Relaxed structures: Im-3m Mo(111) on Fm-3m CdF2(111)

3 cells of Mo(111) on 4 of CdF2(111), with [11-2] along [10-1]; the film is strained by −1.4% and −1.4% in the plane and +1.2% along its normal. The learned potential PET-MAD placed the film on the substrate, for up to three pairs of terminations. DFT then relaxed up to 6 Å on each side of the interface, with the rest of the substrate held and the rest of the film rigid, and the same atoms of each slab alone.

The interface (Cd24F48Mo39), relaxed in r2SCAN+rVV10:
111
Lattice="7.6063 0 0 -3.8031 6.5872 0 0 0 43.2" pbc="T T F"
F 0.002 0.004 6.816
F 3.805 0.004 6.816
F -1.9 3.297 6.816
F 1.903 3.297 6.816
Cd 1.905 1.1 7.595
Cd 5.708 1.1 7.595
Cd 0.004 4.394 7.595
Cd 3.807 4.394 7.595
F 0.002 2.197 8.39
F 3.805 2.197 8.39
F -1.899 5.491 8.39
F 1.904 5.491 8.39
F 1.903 1.099 9.934
F 5.706 1.099 9.934
F 0.001 4.393 9.934
F 3.804 4.393 9.934
Cd 0.001 2.196 10.696
Cd 3.804 2.196 10.696
Cd -1.901 5.489 10.696
Cd 1.902 5.489 10.696
F 0 0 11.479
F 3.803 0 11.479
F -1.902 3.293 11.479
F 1.901 3.293 11.479
F 0 2.196 13.018
F 3.803 2.196 13.018
F -1.902 5.489 13.018
F 1.902 5.489 13.018
Cd 0 0 13.794
Cd 3.803 0 13.794
Cd -1.902 3.294 13.794
Cd 1.902 3.294 13.794
F 1.902 1.098 14.571
F 5.705 1.098 14.571
F 0 4.391 14.571
F 3.803 4.391 14.571
F 0 0 16.123
F 3.803 0 16.123
F -1.902 3.294 16.123
F 1.902 3.294 16.123
Cd 1.902 1.098 16.899
Cd 5.705 1.098 16.899
Cd 0 4.391 16.899
Cd 3.803 4.391 16.899
F 0 2.196 17.676
F 3.803 2.196 17.676
F -1.902 5.489 17.676
F 1.902 5.489 17.676
F 1.868 1.067 19.186
F 5.71 1.054 19.214
F 3.777 4.421 19.211
F 0.044 4.438 19.268
Cd 3.878 2.227 19.942
Cd -0.049 2.154 20.03
Cd -1.928 5.505 20.038
Cd 1.938 5.513 19.988
F 1.936 3.148 20.645
F -1.885 3.323 20.66
F 3.726 0.126 20.779
F 0.022 0.015 20.857
F 1.643 5.294 22.213
F 4.053 2.292 22.435
F -0.15 2.432 22.58
F -1.717 5.432 22.586
Cd 1.841 3.2 22.796
Cd 3.917 0.105 22.999
Cd 5.713 3.177 23.809
F 5.875 0.601 24.068
Cd -3.177 6.112 24.16
F 2.402 1.605 24.303
F 3.004 4.151 24.362
F 0.446 5.095 24.728
Mo 6.377 0.78 26.041
Mo 2.684 2.885 26.031
Mo -1.201 5.044 26.094
Mo 1.321 0.673 26.81
Mo 5.14 2.918 26.847
Mo 1.367 5.107 26.809
Mo 3.876 0.719 27.712
Mo 0.121 2.875 27.698
Mo 3.849 5.111 27.713
Mo 6.412 0.717 28.641
Mo 2.614 2.901 28.618
Mo -1.17 5.1 28.599
Mo 1.351 0.71 29.55
Mo 5.152 2.915 29.567
Mo 1.353 5.104 29.552
Mo 3.879 0.712 30.461
Mo 0.083 2.913 30.459
Mo 3.889 5.104 30.46
Mo 6.419 0.713 31.375
Mo 2.616 2.909 31.375
Mo -1.187 5.105 31.375
Mo 1.349 0.712 32.335
Mo 5.153 2.908 32.335
Mo 1.349 5.104 32.335
Mo 3.886 0.713 33.234
Mo 0.082 2.909 33.234
Mo 3.886 5.104 33.234
Mo 6.422 0.711 34.144
Mo 2.619 2.907 34.144
Mo -1.184 5.102 34.144
Mo 1.351 0.712 35.143
Mo 5.154 2.908 35.143
Mo 1.351 5.103 35.143
Mo 3.886 0.713 35.904
Mo 0.083 2.909 35.904
Mo 3.886 5.104 35.904
Mo 6.422 0.711 36.626
Mo 2.619 2.906 36.626
Mo -1.184 5.102 36.626

The strained slab of Im-3m Mo(111) alone (Mo39), relaxed in r2SCAN+rVV10:
39
Lattice="7.6063 0 0 -3.8031 6.5872 0 0 0 24" pbc="T T F"
Mo 6.742 0.826 6.734
Mo 2.939 3.022 6.734
Mo -0.865 5.217 6.734
Mo 1.674 0.83 7.479
Mo 5.477 3.026 7.48
Mo 1.674 5.222 7.48
Mo 4.208 0.829 8.225
Mo 0.405 3.025 8.225
Mo 4.208 5.22 8.225
Mo 6.746 0.833 9.225
Mo 2.943 3.029 9.225
Mo -0.86 5.224 9.225
Mo 1.674 0.831 10.123
Mo 5.477 3.027 10.123
Mo 1.674 5.223 10.123
Mo 4.212 0.834 11.071
Mo 0.408 3.03 11.071
Mo 4.212 5.226 11.071
Mo 6.745 0.833 11.991
Mo 2.942 3.028 11.991
Mo -0.861 5.224 11.991
Mo 1.675 0.832 12.952
Mo 5.479 3.027 12.952
Mo 1.675 5.223 12.952
Mo 4.212 0.832 13.85
Mo 0.408 3.028 13.85
Mo 4.212 5.224 13.85
Mo 6.748 0.83 14.761
Mo 2.945 3.026 14.761
Mo -0.859 5.222 14.761
Mo 1.677 0.831 15.76
Mo 5.48 3.027 15.76
Mo 1.677 5.223 15.76
Mo 4.212 0.832 16.52
Mo 0.409 3.028 16.52
Mo 4.212 5.224 16.52
Mo 6.748 0.83 17.243
Mo 2.945 3.026 17.243
Mo -0.858 5.222 17.243
